Relaxed structures from a DFT study of a single Cu adatom on bare ZrN(100)

They can include metastable forms and reference structures, such as a clean host or a free molecule. Learned potentials proposed many of the starting structures, and made any amorphous part.

A clean slab (36 N and 36 Zr atoms), relaxed in r2SCAN+rVV10 with the first 36 atoms held:
72
Lattice="9.7097 0 0 0 9.7097 0 0 0 22.4" pbc="T T F"
N 0 0 2
N 3.237 0 2
N 6.473 0 2
Zr 1.618 1.618 2
Zr 4.855 1.618 2
Zr 8.091 1.618 2
N 0 3.237 2
N 3.237 3.237 2
N 6.473 3.237 2
Zr 1.618 4.855 2
Zr 4.855 4.855 2
Zr 8.091 4.855 2
N 0 6.473 2
N 3.237 6.473 2
N 6.473 6.473 2
Zr 1.618 8.091 2
Zr 4.855 8.091 2
Zr 8.091 8.091 2
Zr 0 0 4.289
Zr 3.237 0 4.289
Zr 6.473 0 4.289
N 1.618 1.618 4.289
N 4.855 1.618 4.289
N 8.091 1.618 4.289
Zr 0 3.237 4.289
Zr 3.237 3.237 4.289
Zr 6.473 3.237 4.289
N 1.618 4.855 4.289
N 4.855 4.855 4.289
N 8.091 4.855 4.289
Zr 0 6.473 4.289
Zr 3.237 6.473 4.289
Zr 6.473 6.473 4.289
N 1.618 8.091 4.289
N 4.855 8.091 4.289
N 8.091 8.091 4.289
N 0 0 6.605
N 3.237 0 6.605
N 6.473 0 6.605
Zr 1.618 1.618 6.575
Zr 4.855 1.618 6.575
Zr 8.091 1.618 6.575
N 0 3.237 6.605
N 3.237 3.237 6.605
N 6.473 3.237 6.605
Zr 1.618 4.855 6.575
Zr 4.855 4.855 6.575
Zr 8.091 4.855 6.575
N 0 6.473 6.605
N 3.237 6.473 6.605
N 6.473 6.473 6.605
Zr 1.618 8.091 6.575
Zr 4.855 8.091 6.575
Zr 8.091 8.091 6.575
Zr 0 0 8.772
Zr 3.237 0 8.772
Zr 6.473 0 8.772
Zr 0 3.237 8.772
Zr 3.237 3.237 8.772
Zr 6.473 3.237 8.772
Zr 0 6.473 8.772
Zr 3.237 6.473 8.772
Zr 6.473 6.473 8.772
N 1.618 1.618 8.913
N 4.855 1.618 8.913
N 8.091 1.618 8.913
N 1.618 4.855 8.913
N 4.855 4.855 8.913
N 8.091 4.855 8.913
N 1.618 8.091 8.913
N 4.855 8.091 8.913
N 8.091 8.091 8.913

A clean slab (36 N and 36 Zr atoms), relaxed in rev-vdW-DF2 with the first 36 atoms held:
72
Lattice="9.7097 0 0 0 9.7097 0 0 0 22.4" pbc="T T F"
N 0 0 2
N 3.237 0 2
N 6.473 0 2
Zr 1.618 1.618 2
Zr 4.855 1.618 2
Zr 8.091 1.618 2
N 0 3.237 2
N 3.237 3.237 2
N 6.473 3.237 2
Zr 1.618 4.855 2
Zr 4.855 4.855 2
Zr 8.091 4.855 2
N 0 6.473 2
N 3.237 6.473 2
N 6.473 6.473 2
Zr 1.618 8.091 2
Zr 4.855 8.091 2
Zr 8.091 8.091 2
Zr 0 0 4.289
Zr 3.237 0 4.289
Zr 6.473 0 4.289
N 1.618 1.618 4.289
N 4.855 1.618 4.289
N 8.091 1.618 4.289
Zr 0 3.237 4.289
Zr 3.237 3.237 4.289
Zr 6.473 3.237 4.289
N 1.618 4.855 4.289
N 4.855 4.855 4.289
N 8.091 4.855 4.289
Zr 0 6.473 4.289
Zr 3.237 6.473 4.289
Zr 6.473 6.473 4.289
N 1.618 8.091 4.289
N 4.855 8.091 4.289
N 8.091 8.091 4.289
N 0 0 6.607
N 3.237 0 6.607
N 6.473 0 6.607
Zr 1.618 1.618 6.574
Zr 4.855 1.618 6.574
Zr 8.091 1.618 6.574
N 0 3.237 6.607
N 3.237 3.237 6.607
N 6.473 3.237 6.607
Zr 1.618 4.855 6.574
Zr 4.855 4.855 6.574
Zr 8.091 4.855 6.574
N 0 6.473 6.607
N 3.237 6.473 6.607
N 6.473 6.473 6.607
Zr 1.618 8.091 6.574
Zr 4.855 8.091 6.574
Zr 8.091 8.091 6.574
Zr 0 0 8.777
Zr 3.237 0 8.777
Zr 6.473 0 8.777
Zr 0 3.237 8.777
Zr 3.237 3.237 8.777
Zr 6.473 3.237 8.777
Zr 0 6.473 8.777
Zr 3.237 6.473 8.777
Zr 6.473 6.473 8.777
N 1.618 1.618 8.913
N 4.855 1.618 8.913
N 8.091 1.618 8.913
N 1.618 4.855 8.913
N 4.855 4.855 8.913
N 8.091 4.855 8.913
N 1.618 8.091 8.913
N 4.855 8.091 8.913
N 8.091 8.091 8.913

A clean slab (36 N and 36 Zr atoms), relaxed in RPBE with the first 36 atoms held:
72
Lattice="9.7097 0 0 0 9.7097 0 0 0 22.4" pbc="T T F"
N 0 0 2
N 3.237 0 2
N 6.473 0 2
Zr 1.618 1.618 2
Zr 4.855 1.618 2
Zr 8.091 1.618 2
N 0 3.237 2
N 3.237 3.237 2
N 6.473 3.237 2
Zr 1.618 4.855 2
Zr 4.855 4.855 2
Zr 8.091 4.855 2
N 0 6.473 2
N 3.237 6.473 2
N 6.473 6.473 2
Zr 1.618 8.091 2
Zr 4.855 8.091 2
Zr 8.091 8.091 2
Zr 0 0 4.289
Zr 3.237 0 4.289
Zr 6.473 0 4.289
N 1.618 1.618 4.289
N 4.855 1.618 4.289
N 8.091 1.618 4.289
Zr 0 3.237 4.289
Zr 3.237 3.237 4.289
Zr 6.473 3.237 4.289
N 1.618 4.855 4.289
N 4.855 4.855 4.289
N 8.091 4.855 4.289
Zr 0 6.473 4.289
Zr 3.237 6.473 4.289
Zr 6.473 6.473 4.289
N 1.618 8.091 4.289
N 4.855 8.091 4.289
N 8.091 8.091 4.289
N 0 0 6.635
N 3.237 0 6.635
N 6.473 0 6.635
Zr 1.618 1.618 6.608
Zr 4.855 1.618 6.608
Zr 8.091 1.618 6.608
N 0 3.237 6.635
N 3.237 3.237 6.635
N 6.473 3.237 6.635
Zr 1.618 4.855 6.608
Zr 4.855 4.855 6.608
Zr 8.091 4.855 6.608
N 0 6.473 6.635
N 3.237 6.473 6.635
N 6.473 6.473 6.635
Zr 1.618 8.091 6.608
Zr 4.855 8.091 6.608
Zr 8.091 8.091 6.608
Zr 0 0 8.824
Zr 3.237 0 8.824
Zr 6.473 0 8.824
Zr 0 3.237 8.824
Zr 3.237 3.237 8.824
Zr 6.473 3.237 8.824
Zr 0 6.473 8.824
Zr 3.237 6.473 8.824
Zr 6.473 6.473 8.824
N 1.618 1.618 8.99
N 4.855 1.618 8.99
N 8.091 1.618 8.99
N 1.618 4.855 8.99
N 4.855 4.855 8.99
N 8.091 4.855 8.99
N 1.618 8.091 8.99
N 4.855 8.091 8.99
N 8.091 8.091 8.99
